Relaxed point defects in InGeSe3 (P-31m)

Each is one defect in a periodic cell, named by the atoms that it adds and removes. Nearby atoms may have rearranged, and its site needn't be the most stable one. Unless it was free, the lattice is the bulk crystal's, which may come from another functional.

One Se vacancy (Ge10In10Se29), loosely relaxed in r2SCAN+rVV10:
49
Lattice="-3.2999 -5.7156 6.7897 -9.8997 5.7156 0 -9.8997 -5.7156 -6.7897" pbc="T T T"
Se -14.49 -1.941 -5.095
Ge -9.581 -5.693 -5.049
Se -11.102 -3.71 -5.008
Se -18.815 -5.711 -1.872
Se -18.577 -1.838 -1.919
Se -15.389 -7.699 -1.825
Se -12.218 -5.726 -1.776
Se -15.406 -3.707 -1.821
Se -8.777 -3.684 -1.774
Se -12.084 -1.992 -1.782
Se -5.429 -2.022 -1.773
Se -15.495 -0.003 -1.787
Se -8.904 0.015 -1.788
Se -12.073 1.962 -1.811
Se -12.104 -9.491 -1.727
Ge -16.516 -5.712 -1.259
Ge -9.922 -5.663 -1.207
Ge -6.613 -0.058 -1.211
Ge -13.209 -0.001 -1.178
In -19.716 -3.614 -0.309
In -13.246 -7.657 0.025
In -13.22 -3.819 -0.013
In -6.591 -3.802 0.01
In -16.461 -1.892 0.024
In -9.927 -1.881 0.01
In -3.251 -1.885 0.026
In -3.238 1.843 0.016
In -9.94 1.945 0.031
Ge -16.574 -5.717 1.11
Ge -9.903 -5.744 1.167
Ge -13.222 0.001 1.194
Ge -6.596 0.021 1.161
Se -11.006 -7.777 1.718
Se -17.798 -3.771 1.686
Se -7.716 2.049 1.702
Se -14.296 -5.699 1.759
Se -7.613 -5.731 1.773
Se -11.064 -3.781 1.796
Se -4.455 -3.734 1.794
Se -14.33 -2.003 1.812
Se -7.753 -1.947 1.788
Se -10.932 -0.016 1.793
Se -4.334 0.007 1.804
Se -11.072 3.741 1.798
Se -8.665 -3.882 4.872
Se -5.407 -5.734 5.137
Se -12.062 -1.946 5.09
Ge -13.092 -0.004 6.089
In -9.78 -2.106 6.501

One Se vacancy (Ge10In10Se29, charge +2), relaxed in r2SCAN+rVV10:
49
Lattice="-3.2999 -5.7156 6.7897 -9.8997 5.7156 0 -9.8997 -5.7156 -6.7897" pbc="T T T"
In -13.231 -3.785 -6.784
Ge -10.332 -5.724 -5.589
Se -14.454 -1.951 -5.034
Se -11.08 -3.681 -4.861
Se -18.537 -1.824 -1.921
Se -15.356 -7.721 -1.752
Se -18.796 -5.712 -1.809
Se -12.204 -5.708 -1.765
Se -15.376 -3.728 -1.8
Se -8.771 -3.692 -1.785
Se -5.474 -2.035 -1.822
Se -15.475 0.007 -1.776
Se -8.901 -0.005 -1.807
Se -12.045 -9.416 -1.733
Se -12.055 -1.966 -1.748
Se -12.054 1.998 -1.745
Ge -16.489 -5.71 -1.194
Ge -9.903 -5.666 -1.194
Ge -6.61 -0.05 -1.244
Ge -13.2 0.01 -1.151
In -19.611 -3.582 -0.26
In -13.198 -3.794 0.017
In -6.632 -3.82 0.008
In -3.41 -1.978 0
In -16.418 -1.881 0.037
In -9.903 -1.912 0.036
In -9.914 1.843 0.028
In -13.212 -7.56 0.058
Ge -6.598 0.022 1.127
Ge -16.544 -5.713 1.175
Ge -9.885 -5.743 1.176
Ge -13.206 0.005 1.22
Se -10.998 -7.787 1.717
Se -17.739 -3.752 1.744
Se -4.31 0.01 1.742
Se -7.699 2.072 1.678
Se -14.267 -5.705 1.822
Se -7.599 -5.731 1.788
Se -11.049 -3.783 1.814
Se -4.47 -3.74 1.836
Se -14.311 -1.99 1.846
Se -7.721 -1.936 1.812
Se -10.913 -0.014 1.83
Se -11.053 3.673 1.939
Se -8.659 -3.874 4.824
Se -12.033 -2.025 5.037
Se -5.44 -5.736 5.174
Ge -13.003 -0.01 5.689
In -9.728 -2.121 6.509

One Se vacancy (Ge10In10Se29, charge -2), relaxed in r2SCAN+rVV10:
49
Lattice="-3.2999 -5.7156 6.7897 -9.8997 5.7156 0 -9.8997 -5.7156 -6.7897" pbc="T T T"
Ge -9.665 -5.718 -5.052
Se -11.151 -3.709 -5.045
Se -14.358 -1.905 -5.045
Se -18.546 -5.704 -2.205
Se -15.271 -7.712 -1.824
Se -12.16 -5.761 -1.768
Se -8.778 -3.785 -1.789
Se -15.272 -3.698 -1.81
Se -12.037 -1.977 -1.784
Se -5.467 -1.92 -1.769
Se -15.511 -0.003 -1.803
Se -8.898 0.028 -1.766
Se -12.102 1.975 -1.815
Se -12.125 -9.543 -1.747
Se -18.694 -2.1 -1.733
Ge -16.419 -5.717 -1.306
Ge -9.88 -5.797 -1.173
Ge -13.214 -0.002 -1.199
Ge -6.602 0.085 -1.169
In -13.162 -7.72 0.027
In -19.843 -7.24 -0.03
In -19.853 -4.232 -0.006
In -13.17 -3.843 -0.009
In -6.61 -3.797 -0.023
In -16.537 -1.948 -0.021
In -9.891 -1.894 0.001
In -3.308 -1.859 0.026
In -9.902 1.989 0.003
Ge -16.46 -5.714 1.079
Ge -9.902 -5.808 1.199
Ge -13.226 -0.007 1.171
Ge -6.635 0.1 1.198
Se -14.183 -5.724 1.745
Se -7.757 2.121 1.744
Se -11.018 -7.805 1.81
Se -7.606 -5.732 1.781
Se -17.624 -3.783 1.757
Se -11.017 -3.781 1.783
Se -4.494 -3.759 1.77
Se -14.339 -2.002 1.765
Se -7.726 -1.951 1.752
Se -10.937 -0.017 1.763
Se -4.366 0.046 1.814
Se -11.145 3.696 1.771
Se -8.802 -3.634 5.021
Se -12.132 -1.9 5.044
Se -5.54 -5.712 5.131
Ge -13.207 0.002 6.052
In -6.629 -3.779 6.762

One Se vacancy (Ge10In10Se29, charge -4), relaxed in r2SCAN+rVV10:
49
Lattice="-3.2999 -5.7156 6.7897 -9.8997 5.7156 0 -9.8997 -5.7156 -6.7897" pbc="T T T"
In -13.226 -3.745 -6.737
Ge -9.46 -5.719 -5.246
Se -11.028 -3.748 -5.082
Se -14.221 -1.935 -4.893
Se -18.622 -5.733 -2.169
Se -12.242 -9.499 -1.952
Se -15.321 -7.69 -1.792
Se -12.147 -5.728 -1.791
Se -8.781 -3.759 -1.804
Se -15.327 -3.729 -1.801
Se -18.714 -2.044 -1.758
Se -12.05 -1.966 -1.795
Se -15.53 -0.031 -1.815
Se -8.852 0.022 -1.77
Se -12.088 1.96 -1.815
Se -5.447 -1.949 -1.736
Ge -16.522 -5.728 -1.261
Ge -9.876 -5.762 -1.16
Ge -13.236 0.006 -1.213
Ge -6.572 0.05 -1.102
In -13.121 -7.748 -0.036
In -13.199 -3.839 -0.02
In -6.598 -3.832 -0.026
In -16.597 -1.991 -0.023
In -9.881 -1.856 -0.015
In -9.832 2.032 -0.047
In -19.96 -7.288 0.085
In -19.953 -4.187 0.1
In -3.257 -1.862 0.05
Ge -16.47 -5.71 1.13
Ge -9.924 -5.723 1.216
Ge -13.209 -0.011 1.156
Ge -6.64 0.004 1.27
Se -14.153 -5.745 1.688
Se -11.017 -3.67 1.747
Se -14.369 -1.976 1.739
Se -10.928 0.039 1.733
Se -11.028 3.743 1.723
Se -7.621 -5.75 1.782
Se -4.477 -3.771 1.772
Se -7.719 -2.061 1.764
Se -7.775 1.957 1.84
Se -11.055 -7.635 1.889
Se -17.474 -3.737 1.886
Se -4.348 0.004 1.858
Se -12.309 -1.954 4.813
Se -8.808 -3.679 5.077
Se -5.603 -5.676 5.164
Ge -13.18 0.001 5.873

One Se vacancy (Ge10In10Se29, charge -3, atomic moments summing to 0.7 μB), relaxed in r2SCAN+rVV10:
49
Lattice="-3.2999 -5.7156 6.7897 -9.8997 5.7156 0 -9.8997 -5.7156 -6.7897" pbc="T T T"
Ge -9.583 -5.723 -5.138
Se -11.092 -3.729 -5.049
Se -14.282 -1.92 -4.971
Se -18.572 -5.71 -2.211
Se -12.19 -9.526 -1.842
Se -15.294 -7.701 -1.8
Se -12.155 -5.748 -1.777
Se -8.784 -3.774 -1.799
Se -15.293 -3.713 -1.804
Se -12.045 -1.968 -1.796
Se -15.52 -0.017 -1.807
Se -8.878 0.027 -1.773
Se -12.103 1.971 -1.807
Se -18.705 -2.077 -1.745
Se -5.46 -1.929 -1.745
Ge -16.467 -5.72 -1.284
Ge -9.879 -5.784 -1.167
Ge -13.226 0.001 -1.201
Ge -6.592 0.073 -1.135
In -16.526 -9.475 0.019
In -13.139 -7.739 0.004
In -19.886 -7.276 -0.013
In -19.894 -4.22 0.033
In -13.176 -3.84 -0.017
In -6.61 -3.815 -0.026
In -16.565 -1.972 -0.021
In -9.887 -1.873 -0.013
In -9.878 2.006 -0.019
In -3.292 -1.857 0.051
Ge -16.461 -5.709 1.107
Ge -9.913 -5.773 1.207
Ge -13.214 -0.006 1.168
Ge -6.646 0.065 1.235
Se -14.16 -5.736 1.713
Se -11.027 -7.736 1.84
Se -7.614 -5.744 1.779
Se -17.539 -3.756 1.828
Se -4.489 -3.766 1.777
Se -11.011 -3.726 1.759
Se -14.346 -1.989 1.753
Se -7.724 -2 1.753
Se -10.929 0.01 1.756
Se -4.366 0.031 1.838
Se -7.76 2.068 1.775
Se -11.096 3.713 1.754
Se -12.223 -1.927 4.936
Se -8.799 -3.659 5.041
Se -5.579 -5.696 5.154
Ge -13.202 0 5.972

One Se vacancy (Ge10In10Se29, charge -1, atomic moments summing to 0.6 μB), relaxed in r2SCAN+rVV10:
49
Lattice="-3.2999 -5.7156 6.7897 -9.8997 5.7156 0 -9.8997 -5.7156 -6.7897" pbc="T T T"
In -13.123 -3.842 -6.779
Ge -9.559 -5.693 -5.08
Se -14.466 -1.917 -5.123
Se -11.079 -3.71 -5.011
Se -18.728 -5.742 -1.993
Se -12.187 -9.471 -1.813
Se -15.343 -7.698 -1.812
Se -12.192 -5.72 -1.759
Se -15.372 -3.704 -1.816
Se -8.778 -3.741 -1.767
Se -18.682 -1.994 -1.768
Se -12.083 -1.98 -1.783
Se -5.442 -2.013 -1.754
Se -15.518 -0.018 -1.78
Se -8.901 0.026 -1.778
Se -12.085 1.966 -1.803
Ge -16.491 -5.713 -1.274
Ge -9.91 -5.727 -1.153
Ge -13.226 0.001 -1.18
Ge -6.606 -0.036 -1.202
In -19.872 -3.901 -0.063
In -13.186 -7.67 0.023
In -13.22 -3.818 -0.005
In -6.608 -3.818 0.01
In -16.541 -1.928 0.021
In -9.918 -1.88 -0.004
In -3.261 -1.885 0.049
In -9.934 1.966 0.021
Ge -16.53 -5.69 1.102
Ge -9.923 -5.725 1.22
Ge -13.225 0.004 1.192
Ge -6.596 0.051 1.167
Se -14.252 -5.721 1.749
Se -7.701 2.095 1.678
Se -11.051 -7.693 1.841
Se -7.621 -5.719 1.796
Se -17.65 -3.751 1.798
Se -11.054 -3.715 1.788
Se -4.478 -3.74 1.791
Se -14.347 -1.987 1.797
Se -7.741 -1.932 1.777
Se -10.931 0.001 1.776
Se -4.334 0.029 1.807
Se -11.067 3.739 1.786
Se -8.667 -3.867 4.87
Se -5.457 -5.752 5.15
Se -12.063 -1.918 5.078
Ge -13.117 0.037 6.048
In -9.756 -2.016 6.458

One Se vacancy (Ge10In10Se29, charge +1, atomic moments summing to 0.6 μB), loosely relaxed in r2SCAN+rVV10:
49
Lattice="-3.2999 -5.7156 6.7897 -9.8997 5.7156 0 -9.8997 -5.7156 -6.7897" pbc="T T T"
Ge -9.856 -5.709 -5.264
Se -14.47 -1.938 -5.07
Se -11.119 -3.685 -4.956
Se -18.578 -1.826 -1.932
Se -15.372 -7.716 -1.794
Se -18.804 -5.721 -1.842
Se -12.22 -5.727 -1.771
Se -15.387 -3.723 -1.812
Se -8.775 -3.705 -1.785
Se -12.073 -1.978 -1.777
Se -5.437 -2.001 -1.78
Se -15.481 0.003 -1.786
Se -8.914 0.001 -1.792
Se -12.058 1.985 -1.777
Se -12.063 -9.45 -1.721
Ge -16.5 -5.717 -1.233
Ge -9.926 -5.668 -1.186
Ge -13.2 0.009 -1.17
Ge -6.623 -0.041 -1.223
In -19.658 -3.601 -0.293
In -13.199 -3.809 -0.008
In -6.597 -3.808 0.002
In -16.454 -1.885 0.013
In -9.923 -1.902 0.019
In -3.308 -1.908 0.03
In -9.931 1.899 0.047
In -3.27 1.863 0.001
In -13.238 -7.612 0.061
Ge -16.556 -5.712 1.135
Ge -6.595 0.025 1.147
Ge -9.893 -5.752 1.184
Ge -13.222 0.001 1.203
Se -11.015 -7.785 1.728
Se -17.772 -3.764 1.706
Se -7.718 2.055 1.703
Se -14.281 -5.683 1.785
Se -7.6 -5.731 1.78
Se -11.053 -3.788 1.811
Se -4.463 -3.739 1.816
Se -14.336 -1.999 1.808
Se -7.74 -1.941 1.79
Se -10.93 -0.024 1.804
Se -4.322 0.018 1.787
Se -11.098 3.699 1.854
Se -8.648 -3.88 4.856
Se -5.435 -5.741 5.133
Se -12.043 -1.974 5.084
Ge -13.067 0.003 5.877
In -9.746 -2.121 6.511

One interstitial O atom (Ge10In10OSe30, charge -2), loosely relaxed in r2SCAN+rVV10:
51
Lattice="-3.2999 -5.7156 6.7897 -9.8997 5.7156 0 -9.8997 -5.7156 -6.7897" pbc="T T T"
Ge -9.865 -5.706 -5.189
Se -17.298 -0.037 -5.197
Se -11.141 -3.625 -5.13
Se -14.324 -2.002 -5.093
O -9.569 -5.493 -3.405
Se -15.342 -7.674 -1.857
Se -18.725 -5.717 -1.908
Se -12.101 -9.51 -1.77
Se -12.294 -5.72 -1.758
Se -15.334 -3.703 -1.781
Se -5.437 -1.986 -1.751
Se -12.072 1.956 -1.788
Se -18.587 -2.101 -1.717
Se -12.044 -1.984 -1.74
Se -15.496 0.001 -1.744
Se -8.904 0.026 -1.741
Ge -9.879 -5.685 -1.618
Se -8.678 -3.534 -1.6
Ge -16.474 -5.701 -1.23
Ge -13.206 -0.011 -1.168
Ge -6.612 -0.02 -1.171
In -19.796 -3.811 -0.052
In -13.173 -7.631 -0.021
In -13.195 -3.831 0.021
In -16.506 -1.914 0.044
In -3.287 -1.882 -0.007
In -9.874 1.935 0.004
In -6.614 -3.814 0.092
In -9.894 -1.907 0.126
Ge -9.906 -5.741 0.873
Ge -16.492 -5.727 1.141
Ge -13.201 0.001 1.201
Ge -6.584 0.028 1.199
Se -11.013 -7.683 1.72
Se -14.225 -5.71 1.79
Se -7.679 -5.736 1.764
Se -17.602 -3.757 1.798
Se -11.038 -3.816 1.761
Se -4.454 -3.738 1.798
Se -14.326 -1.975 1.818
Se -10.915 -0.002 1.81
Se -4.295 0.031 1.758
Se -7.7 2.028 1.755
Se -11.095 3.64 1.762
Se -7.691 -1.928 1.896
Se -8.768 -3.779 4.937
Se -5.527 -5.742 5.036
Se -12.101 -1.953 5.023
Ge -13.189 -0.005 5.902
In -9.866 -1.888 6.644
In -6.575 -3.802 6.684

One interstitial O atom (Ge10In10OSe30), loosely relaxed in r2SCAN+rVV10:
51
Lattice="-3.2999 -5.7156 6.7897 -9.8997 5.7156 0 -9.8997 -5.7156 -6.7897" pbc="T T T"
Ge -10.175 -5.649 -5.468
Se -14.396 -1.888 -5.108
Se -11.279 -3.626 -5.026
Se -16.98 -0.204 -5.022
O -8.712 -5.249 -4.475
Se -18.696 -5.672 -1.912
Se -15.293 -3.725 -1.86
Se -15.308 -7.703 -1.833
Se -12.153 -5.737 -1.775
Se -18.611 -1.995 -1.799
Se -12.024 -1.981 -1.767
Se -5.45 -2.022 -1.8
Se -15.443 0.013 -1.785
Se -8.907 -0.018 -1.781
Se -12.044 1.977 -1.782
Se -12.012 -9.486 -1.691
Se -8.766 -3.729 -1.739
Ge -16.431 -5.704 -1.255
Ge -9.866 -5.743 -1.179
Ge -6.617 -0.053 -1.219
Ge -13.162 -0.001 -1.162
In -16.416 -1.895 -0.058
In -13.174 -7.641 0.027
In -19.651 -3.853 0.037
In -13.17 -3.82 -0.014
In -6.602 -3.837 0.016
In -3.316 -1.918 -0.001
In -9.901 1.883 0.03
In -9.884 -1.932 0.051
Ge -16.441 -5.686 1.116
Ge -6.604 -0.003 1.148
Ge -9.879 -5.785 1.189
Ge -13.174 0.007 1.204
Se -4.322 0.029 1.726
Se -7.687 2.017 1.694
Se -11.011 -7.781 1.804
Se -7.589 -5.757 1.785
Se -14.174 -5.719 1.771
Se -11.034 -3.8 1.8
Se -17.463 -3.663 1.76
Se -4.45 -3.742 1.796
Se -14.291 -1.976 1.788
Se -7.707 -1.983 1.804
Se -10.891 -0.009 1.818
Se -11.095 3.684 1.848
Se -8.765 -3.812 4.871
Se -5.526 -5.731 5.035
Se -12.138 -1.99 4.978
Ge -13.156 0 5.742
In -9.901 -1.954 6.5
In -6.652 -3.784 6.682

One interstitial O atom (Ge10In10OSe30, charge -1, atomic moments summing to 0.7 μB), loosely relaxed in r2SCAN+rVV10:
51
Lattice="-3.2999 -5.7156 6.7897 -9.8997 5.7156 0 -9.8997 -5.7156 -6.7897" pbc="T T T"
Ge -9.866 -5.71 -5.166
Se -11.135 -3.643 -5.153
Se -17.32 -0.051 -5.234
Se -14.324 -1.997 -5.085
O -9.557 -5.463 -3.397
Se -15.34 -7.677 -1.859
Se -18.728 -5.717 -1.911
Se -12.095 -9.498 -1.779
Se -15.34 -3.706 -1.783
Se -5.451 -1.996 -1.758
Se -12.074 1.952 -1.796
Se -12.285 -5.708 -1.743
Se -18.588 -2.076 -1.704
Se -12.039 -1.993 -1.733
Se -15.505 0.002 -1.74
Se -8.904 0.01 -1.748
Ge -9.881 -5.674 -1.622
Se -8.678 -3.543 -1.558
Ge -16.474 -5.703 -1.228
Ge -13.208 -0.017 -1.175
Ge -6.614 -0.026 -1.169
In -19.776 -3.814 -0.062
In -13.187 -7.616 -0.021
In -13.211 -3.816 0.033
In -3.305 -1.892 -0.023
In -9.872 1.912 -0.015
In -6.591 -3.816 0.115
In -16.487 -1.921 0.052
In -9.901 -1.893 0.148
Ge -9.911 -5.744 0.932
Ge -16.493 -5.726 1.144
Ge -13.2 0.003 1.197
Ge -6.581 0.033 1.204
Se -11.018 -7.695 1.729
Se -7.704 2.038 1.744
Se -11.085 3.651 1.731
Se -14.224 -5.71 1.797
Se -7.672 -5.746 1.77
Se -17.614 -3.757 1.798
Se -11.046 -3.816 1.78
Se -4.436 -3.729 1.812
Se -14.324 -1.971 1.828
Se -10.916 0.011 1.818
Se -4.285 0.027 1.752
Se -7.687 -1.924 1.904
Se -8.767 -3.793 4.922
Se -5.534 -5.74 5.035
Se -12.101 -1.954 5.007
Ge -13.185 0.001 5.837
In -9.849 -1.91 6.622
In -6.596 -3.794 6.676

One interstitial S atom (Ge10In10SSe30, charge -2), loosely relaxed in r2SCAN+rVV10:
51
Lattice="-3.2999 -5.7156 6.7897 -9.8997 5.7156 0 -9.8997 -5.7156 -6.7897" pbc="T T T"
Ge -9.874 -5.708 -5.406
Se -11.34 -3.653 -5.391
Se -17.259 -0.192 -5.383
Se -14.35 -2.036 -5.218
S -9.357 -4.759 -3.395
Se -15.321 -7.612 -1.992
Se -18.713 -5.657 -2.003
Se -12.098 -9.503 -1.831
Se -15.323 -3.674 -1.81
Se -18.622 -2.068 -1.752
Se -12.276 -5.761 -1.728
Se -12.001 -2.008 -1.656
Se -5.425 -2.039 -1.698
Se -15.508 0.026 -1.655
Se -8.934 -0.005 -1.698
Se -12.082 1.917 -1.742
Ge -9.874 -5.68 -1.409
Ge -16.469 -5.678 -1.297
Se -8.565 -3.429 -1.169
Ge -6.646 -0.101 -1.143
Ge -13.207 -0.048 -1.111
In -19.799 -3.837 -0.09
In -13.223 -7.644 -0.045
In -13.216 -3.844 0.026
In -16.507 -1.938 0.033
In -3.28 -1.855 -0.016
In -9.83 1.934 -0.006
In -6.532 -3.837 0.373
In -9.929 -1.881 0.384
Ge -9.932 -5.787 1.031
Ge -16.52 -5.762 1.075
Ge -6.574 0.022 1.229
Ge -13.198 -0.029 1.257
Se -11.065 -7.769 1.731
Se -17.622 -3.786 1.749
Se -4.269 0.079 1.688
Se -7.662 2.051 1.707
Se -11.056 3.667 1.748
Se -14.266 -5.719 1.77
Se -14.337 -2.007 1.845
Se -7.702 -5.865 1.874
Se -11.117 -3.897 1.877
Se -4.361 -3.732 1.913
Se -10.927 0.047 1.919
Se -7.663 -1.879 2.085
Se -8.825 -3.865 4.823
Se -5.529 -5.817 4.908
Se -12.126 -1.992 4.919
Ge -13.193 -0.019 5.734
In -6.632 -3.787 6.423
In -9.831 -1.919 6.446

One interstitial S atom (Ge10In10SSe30), loosely relaxed in r2SCAN+rVV10:
51
Lattice="-3.2999 -5.7156 6.7897 -9.8997 5.7156 0 -9.8997 -5.7156 -6.7897" pbc="T T T"
Ge -10.257 -5.697 -5.502
Se -14.315 -1.977 -5.242
Se -11.385 -3.659 -5.133
Se -16.725 -0.317 -5.1
S -8.616 -5.039 -4.23
Se -18.666 -5.641 -1.96
Se -15.249 -7.661 -1.915
Se -15.275 -3.69 -1.884
Se -12.144 -5.744 -1.765
Se -5.489 -2.053 -1.791
Se -18.623 -1.961 -1.765
Se -15.472 0.035 -1.761
Se -12.055 1.97 -1.788
Se -11.983 -9.505 -1.652
Se -12.022 -1.965 -1.731
Se -8.948 -0.044 -1.742
Se -8.828 -3.638 -1.534
Ge -16.398 -5.687 -1.309
Ge -6.65 -0.078 -1.221
Ge -13.181 0.006 -1.155
Ge -9.883 -5.722 -1.097
In -16.413 -1.893 -0.059
In -13.166 -7.664 0.042
In -13.172 -3.823 -0.025
In -3.349 -1.926 -0.033
In -9.899 1.882 0.019
In -19.608 -3.843 0.052
In -6.615 -3.833 0.103
In -9.939 -1.907 0.214
Ge -16.422 -5.711 1.062
Ge -6.606 0.012 1.145
Ge -13.2 0.012 1.213
Ge -9.898 -5.779 1.26
Se -7.673 2.05 1.644
Se -14.171 -5.73 1.749
Se -4.317 0.047 1.652
Se -11.002 -7.795 1.836
Se -7.597 -5.781 1.818
Se -17.414 -3.681 1.756
Se -4.461 -3.737 1.817
Se -14.296 -1.983 1.791
Se -11.161 3.64 1.815
Se -11.094 -3.819 1.878
Se -7.697 -1.952 1.868
Se -10.926 0.036 1.868
Se -8.786 -3.867 4.774
Se -5.521 -5.763 4.948
Se -12.147 -1.991 4.958
Ge -13.175 -0.01 5.724
In -9.857 -1.983 6.364
In -6.635 -3.792 6.5

One interstitial S atom (Ge10In10SSe30, charge +2), relaxed in r2SCAN+rVV10:
51
Lattice="-3.2999 -5.7156 6.7897 -9.8997 5.7156 0 -9.8997 -5.7156 -6.7897" pbc="T T T"
Ge -9.964 -5.707 -5.666
S -17.574 0.027 -5.372
Se -14.362 -2.029 -5.127
Se -11.021 -3.724 -4.998
Se -17.05 0.784 -3.202
Se -15.309 -0.403 -2.004
Se -12.12 -9.433 -1.853
Se -18.807 -5.725 -1.867
Se -18.677 -1.971 -1.856
Se -15.378 -7.741 -1.848
Se -12.246 -5.728 -1.827
Se -15.395 -3.759 -1.849
Se -8.916 -3.685 -1.757
Se -12.009 2.036 -1.848
Se -5.507 -2.134 -1.692
Se -11.937 -2.011 -1.74
Se -8.92 -0.07 -1.739
Ge -16.509 -5.753 -1.266
Ge -13.045 0.026 -1.285
Ge -9.984 -5.755 -1.203
Ge -6.626 -0.087 -1.193
In -19.821 -3.755 -0.146
In -13.232 -7.615 -0.024
In -13.23 -3.833 -0.031
In -16.566 -2.02 -0.003
In -3.271 -1.909 0.009
In -9.87 1.936 -0.024
In -6.708 -3.643 0.242
In -9.987 -1.762 0.231
Ge -16.52 -5.753 1.1
Ge -13.267 0.012 1.091
Ge -9.932 -5.716 1.16
Ge -6.569 0.053 1.175
Se -7.61 -5.74 1.696
Se -17.696 -3.788 1.725
Se -14.361 -1.984 1.718
Se -7.688 2.079 1.681
Se -11.047 -7.706 1.752
Se -14.25 -5.73 1.758
Se -11.08 -3.759 1.815
Se -4.441 -3.722 1.775
Se -4.287 0.001 1.766
Se -11.012 0.115 1.841
Se -10.986 3.735 1.813
Se -7.79 -1.854 1.93
Se -8.71 -3.922 4.83
Se -12.036 -2.006 4.938
Se -5.572 -5.756 4.978
Ge -13.171 -0.021 5.54
In -9.755 -2.074 6.504
In -6.557 -3.849 6.738

One interstitial S atom (Ge10In10SSe30, charge +4), loosely relaxed in r2SCAN+rVV10:
51
Lattice="-3.2999 -5.7156 6.7897 -9.8997 5.7156 0 -9.8997 -5.7156 -6.7897" pbc="T T T"
Ge -9.905 -5.629 -5.537
Se -14.442 -2.055 -5.066
S -17.583 0.176 -5.062
Se -11.082 -3.665 -5.024
Se -6.835 -3.807 -3.453
Se -12.145 -9.464 -1.856
Se -15.514 -7.758 -1.929
Se -18.835 -5.821 -1.893
Se -8.829 -3.811 -1.853
Se -18.585 -2.056 -1.881
Se -12.21 -5.751 -1.837
Se -15.404 -3.748 -1.839
Se -5.527 -2.093 -1.845
Se -12.04 -1.995 -1.775
Se -8.989 -0.073 -1.844
Se -15.495 0.022 -1.751
Se -12.092 2.032 -1.759
Ge -9.931 -5.893 -1.27
Ge -16.555 -5.737 -1.26
Ge -6.705 -0.079 -1.304
Ge -13.154 0.019 -1.186
In -19.832 -3.912 -0.258
In -13.448 -7.673 -0.21
In -13.22 -3.845 -0.044
In -16.511 -1.971 -0.013
In -3.34 1.815 -0.039
In -9.879 1.904 -0.027
In -10.007 -1.729 0.132
In -6.518 -3.789 0.185
In -3.058 -1.963 0.249
Ge -16.534 -5.851 1.118
Ge -9.797 -5.669 1.142
Ge -6.597 -0.051 1.081
Ge -13.255 -0.033 1.199
Se -11.011 -7.709 1.649
Se -14.234 -5.785 1.697
Se -17.728 -3.846 1.696
Se -11.042 -3.766 1.745
Se -7.707 1.96 1.676
Se -7.549 -5.797 1.777
Se -14.361 -2.047 1.773
Se -7.799 -1.976 1.768
Se -4.332 -0.054 1.755
Se -4.401 -3.738 1.877
Se -10.978 0.083 1.85
Se -10.846 3.753 1.948
Se -8.741 -3.921 4.804
Se -12.06 -2.016 4.989
Se -5.582 -5.833 5.103
Ge -13.17 -0.042 5.659
In -9.78 -2.144 6.538

One interstitial S atom (Ge10In10SSe30, charge -1, atomic moments summing to 0.7 μB), relaxed in r2SCAN+rVV10:
51
Lattice="-3.2999 -5.7156 6.7897 -9.8997 5.7156 0 -9.8997 -5.7156 -6.7897" pbc="T T T"
Ge -10.2 -5.687 -5.527
Se -14.257 -1.999 -5.179
Se -11.359 -3.671 -5.137
Se -16.673 -0.457 -5.007
S -8.558 -5.027 -4.264
Se -18.653 -5.675 -2.033
Se -15.251 -7.655 -1.896
Se -15.285 -3.695 -1.879
Se -12.065 -9.486 -1.759
Se -12.135 -5.727 -1.76
Se -5.482 -2.053 -1.796
Se -18.614 -1.928 -1.795
Se -8.93 -0.041 -1.767
Se -12.059 1.97 -1.778
Se -12.039 -1.956 -1.74
Se -15.49 0.035 -1.747
Se -8.841 -3.634 -1.54
Ge -16.421 -5.688 -1.302
Ge -6.639 -0.079 -1.222
Ge -13.197 0.01 -1.154
Ge -9.874 -5.722 -1.082
In -13.14 -7.674 0.034
In -13.186 -3.818 -0.021
In -16.468 -1.913 -0.042
In -3.345 -1.926 -0.018
In -9.874 1.896 0.013
In -19.639 -3.885 0.055
In -6.625 -3.83 0.1
In -9.939 -1.887 0.193
Ge -16.429 -5.713 1.077
Ge -6.599 0.004 1.148
Ge -13.199 0.011 1.214
Ge -9.92 -5.764 1.283
Se -14.163 -5.737 1.732
Se -4.309 0.041 1.669
Se -7.659 2.029 1.666
Se -7.614 -5.765 1.837
Se -17.393 -3.697 1.814
Se -4.462 -3.746 1.826
Se -14.313 -1.975 1.789
Se -11.136 3.665 1.81
Se -11.025 -7.759 1.877
Se -11.095 -3.776 1.865
Se -7.697 -1.958 1.86
Se -10.926 0.047 1.861
Se -8.786 -3.857 4.778
Se -12.17 -1.987 4.915
Se -5.552 -5.776 4.958
Ge -13.185 0.004 5.682
In -9.872 -1.946 6.351
In -6.636 -3.788 6.514
